Relaxed surfaces of MnMoO4 (C2/m)

Miller indices refer to the conventional cell with roughly a = 10.5 Å, b = 9.5 Å, c = 7.1 Å, beta = 106.3°. A slab's termination, or an adsorbate's site, needn't be the most stable one. Unless it was free, the lattice is the bulk crystal's, which may come from another functional.

A (110) slab with H2O added as an adsorbate (2 H, 16 Mn, 16 Mo and 65 O atoms), relaxed in RPBE with the first 68 atoms held:
99
Lattice="9.1722 0 0 -0.0097 11.2022 0 0 0 27.1576" pbc="T T F"
O 2.256 0.745 6.201
O 6.833 6.346 6.2
O 8.399 0.663 6.357
O 0.714 3.351 6.425
O 3.722 3.445 6.401
O 3.803 6.265 6.356
O 5.291 8.952 6.425
O 8.3 9.046 6.402
O 7.011 3.276 6.488
O 2.416 8.877 6.485
O 5.094 0.821 6.591
Mn 5.497 4.764 6.625
O 0.5 6.422 6.591
Mn 0.905 10.367 6.626
Mn 2.037 4.959 6.77
Mn 6.617 10.559 6.772
Mo 3.58 1.681 6.945
Mo 8.158 7.281 6.945
Mo 8.477 2.402 6.973
Mo 3.882 8.003 6.972
O 3.268 1.734 8.687
O 8.599 2.263 8.736
O 5.705 4.676 8.681
O 7.846 7.333 8.687
O 4.003 7.865 8.735
O 1.117 10.278 8.681
O 1.977 5.286 8.826
O 6.559 10.887 8.827
Mo 5.845 4.479 10.429
Mo 1.254 10.08 10.43
Mo 1.555 5.217 10.541
Mo 6.136 10.817 10.542
O 4.601 0.409 10.823
Mn 3.092 1.934 10.822
Mn 8.809 2.112 10.818
O 0.01 6.012 10.824
Mn 7.672 7.535 10.821
Mn 4.217 7.714 10.817
O 1.386 3.432 10.911
O 7.294 3.576 10.871
O 5.967 9.031 10.91
O 2.702 9.177 10.873
O 4.431 3.552 10.977
O 9.011 9.154 10.974
O 1.329 0.576 11.171
O 5.911 6.176 11.17
O 7.4 0.568 11.457
O 2.81 6.169 11.455
O 2.978 2.138 13.201
O 7.558 7.739 13.203
O 9.048 2.13 13.487
O 4.457 7.732 13.488
O 1.357 4.754 13.684
O 4.401 4.877 13.748
O 5.937 10.356 13.681
O 8.982 10.477 13.747
Mn 1.568 0.594 13.839
Mn 7.286 0.772 13.836
O 5.777 2.296 13.834
O 7.666 4.731 13.785
Mn 6.151 6.195 13.841
Mn 2.696 6.373 13.836
O 1.185 7.896 13.834
O 3.074 10.332 13.787
Mo 4.232 3.091 14.116
Mo 8.813 8.692 14.117
Mo 9.115 3.828 14.228
Mo 4.523 9.429 14.228
O 3.81 3.021 15.83
O 8.395 8.617 15.834
O 1.777 0.415 15.921
O 6.332 6.061 15.916
O 7.098 0.959 15.967
O 0.076 3.632 15.978
O 2.54 6.61 15.958
O 4.664 9.236 15.977
Mo 1.899 0.285 17.683
Mo 6.768 1.005 17.705
Mo 6.477 5.919 17.676
Mo 2.237 6.637 17.701
Mn 3.755 3.353 17.878
Mn 8.349 8.931 17.883
Mn 4.879 9.145 18.029
O 5.259 1.875 18.069
Mn 0.324 3.541 18.092
O 7.95 5.06 18.146
O 0.716 7.476 18.086
O 2.129 4.87 18.219
O 0.476 10.545 18.243
O 3.353 10.616 18.179
O 1.986 2.021 18.289
O 5.093 4.952 18.256
O 6.575 7.65 18.311
O 6.62 10.45 18.26
O 8.087 1.915 18.479
O 3.562 7.563 18.458
H 8.68 2.875 20.55
O 0.13 3.621 20.466
H 8.765 4.407 20.661

A (110) slab with NH3 added as an adsorbate (3 H, 16 Mn, 16 Mo, 1 N and 64 O atoms), relaxed in RPBE with the first 68 atoms held:
100
Lattice="9.1722 0 0 -0.0097 11.2022 0 0 0 27.1576" pbc="T T F"
O 2.256 0.745 6.201
O 6.833 6.346 6.2
O 8.399 0.663 6.357
O 0.714 3.351 6.425
O 3.722 3.445 6.401
O 3.803 6.265 6.356
O 5.291 8.952 6.425
O 8.3 9.046 6.402
O 7.011 3.276 6.488
O 2.416 8.877 6.485
O 5.094 0.821 6.591
Mn 5.497 4.764 6.625
O 0.5 6.422 6.591
Mn 0.905 10.367 6.626
Mn 2.037 4.959 6.77
Mn 6.617 10.559 6.772
Mo 3.58 1.681 6.945
Mo 8.158 7.281 6.945
Mo 8.477 2.402 6.973
Mo 3.882 8.003 6.972
O 3.268 1.734 8.687
O 8.599 2.263 8.736
O 5.705 4.676 8.681
O 7.846 7.333 8.687
O 4.003 7.865 8.735
O 1.117 10.278 8.681
O 1.977 5.286 8.826
O 6.559 10.887 8.827
Mo 5.845 4.479 10.429
Mo 1.254 10.08 10.43
Mo 1.555 5.217 10.541
Mo 6.136 10.817 10.542
O 4.601 0.409 10.823
Mn 3.092 1.934 10.822
Mn 8.809 2.112 10.818
O 0.01 6.012 10.824
Mn 7.672 7.535 10.821
Mn 4.217 7.714 10.817
O 1.386 3.432 10.911
O 7.294 3.576 10.871
O 5.967 9.031 10.91
O 2.702 9.177 10.873
O 4.431 3.552 10.977
O 9.011 9.154 10.974
O 1.329 0.576 11.171
O 5.911 6.176 11.17
O 7.4 0.568 11.457
O 2.81 6.169 11.455
O 2.978 2.138 13.201
O 7.558 7.739 13.203
O 9.048 2.13 13.487
O 4.457 7.732 13.488
O 1.357 4.754 13.684
O 4.401 4.877 13.748
O 5.937 10.356 13.681
O 8.982 10.477 13.747
Mn 1.568 0.594 13.839
Mn 7.286 0.772 13.836
O 5.777 2.296 13.834
O 7.666 4.731 13.785
Mn 6.151 6.195 13.841
Mn 2.696 6.373 13.836
O 1.185 7.896 13.834
O 3.074 10.332 13.787
Mo 4.232 3.091 14.116
Mo 8.813 8.692 14.117
Mo 9.115 3.828 14.228
Mo 4.523 9.429 14.228
O 3.809 3.02 15.831
O 8.398 8.616 15.835
O 1.779 0.421 15.927
O 6.294 6.079 15.911
O 7.073 0.946 15.957
O 0.081 3.632 15.978
O 2.545 6.613 15.957
O 4.664 9.238 15.977
Mo 1.907 0.282 17.688
Mo 6.755 1 17.697
Mo 6.46 5.931 17.669
Mo 2.248 6.642 17.701
Mn 3.757 3.356 17.866
Mn 8.357 8.928 17.883
Mn 4.889 9.147 18.025
O 5.251 1.876 18.076
Mn 0.28 3.536 18.127
O 7.939 5.074 18.106
O 0.723 7.473 18.098
O 2.159 4.883 18.234
O 3.36 10.61 18.183
O 2.003 2.008 18.316
O 5.092 4.953 18.27
O 6.575 7.658 18.316
O 6.621 10.447 18.264
O 0.487 10.539 18.256
O 8.083 1.904 18.45
O 3.57 7.571 18.463
N 0.289 3.716 20.423
H 8.562 4.067 20.758
H 1.015 4.343 20.773
H 0.437 2.8 20.852

A (110) slab (16 Mn, 16 Mo and 64 O atoms), relaxed in RPBE with the first 68 atoms held:
96
Lattice="9.1722 0 0 -0.0097 11.2022 0 0 0 27.1576" pbc="T T F"
O 2.256 0.745 6.201
O 6.833 6.346 6.2
O 8.399 0.663 6.357
O 0.714 3.351 6.425
O 3.722 3.445 6.401
O 3.803 6.265 6.356
O 5.291 8.952 6.425
O 8.3 9.046 6.402
O 7.011 3.276 6.488
O 2.416 8.877 6.485
O 5.094 0.821 6.591
Mn 5.497 4.764 6.625
O 0.5 6.422 6.591
Mn 0.905 10.367 6.626
Mn 2.037 4.959 6.77
Mn 6.617 10.559 6.772
Mo 3.58 1.681 6.945
Mo 8.158 7.281 6.945
Mo 8.477 2.402 6.973
Mo 3.882 8.003 6.972
O 3.268 1.734 8.687
O 8.599 2.263 8.736
O 5.705 4.676 8.681
O 7.846 7.333 8.687
O 4.003 7.865 8.735
O 1.117 10.278 8.681
O 1.977 5.286 8.826
O 6.559 10.887 8.827
Mo 5.845 4.479 10.429
Mo 1.254 10.08 10.43
Mo 1.555 5.217 10.541
Mo 6.136 10.817 10.542
O 4.601 0.409 10.823
Mn 3.092 1.934 10.822
Mn 8.809 2.112 10.818
O 0.01 6.012 10.824
Mn 7.672 7.535 10.821
Mn 4.217 7.714 10.817
O 1.386 3.432 10.911
O 7.294 3.576 10.871
O 5.967 9.031 10.91
O 2.702 9.177 10.873
O 4.431 3.552 10.977
O 9.011 9.154 10.974
O 1.329 0.576 11.171
O 5.911 6.176 11.17
O 7.4 0.568 11.457
O 2.81 6.169 11.455
O 2.978 2.138 13.201
O 7.558 7.739 13.203
O 9.048 2.13 13.487
O 4.457 7.732 13.488
O 1.357 4.754 13.684
O 4.401 4.877 13.748
O 5.937 10.356 13.681
O 8.982 10.477 13.747
Mn 1.568 0.594 13.839
Mn 7.286 0.772 13.836
O 5.777 2.296 13.834
O 7.666 4.731 13.785
Mn 6.151 6.195 13.841
Mn 2.696 6.373 13.836
O 1.185 7.896 13.834
O 3.074 10.332 13.787
Mo 4.232 3.091 14.116
Mo 8.813 8.692 14.117
Mo 9.115 3.828 14.228
Mo 4.523 9.429 14.228
O 3.81 3.022 15.831
O 8.393 8.621 15.832
O 1.779 0.44 15.923
O 6.363 6.041 15.925
O 7.109 0.968 15.969
O 0.08 3.628 15.976
O 2.522 6.573 15.968
O 4.663 9.233 15.977
Mo 1.9 0.302 17.686
Mo 6.797 1.023 17.711
Mo 6.491 5.902 17.688
Mo 2.216 6.624 17.711
Mn 3.754 3.349 17.887
Mn 8.335 8.942 17.889
Mn 0.295 3.535 18.031
Mn 4.876 9.144 18.034
O 5.284 1.885 18.065
O 0.702 7.482 18.069
O 5.083 4.955 18.24
O 7.958 5.028 18.17
O 0.483 10.552 18.234
O 3.357 10.633 18.172
O 1.977 2.04 18.302
O 2.077 4.859 18.253
O 6.574 7.641 18.304
O 6.643 10.461 18.257
O 8.123 1.956 18.456
O 3.542 7.561 18.453
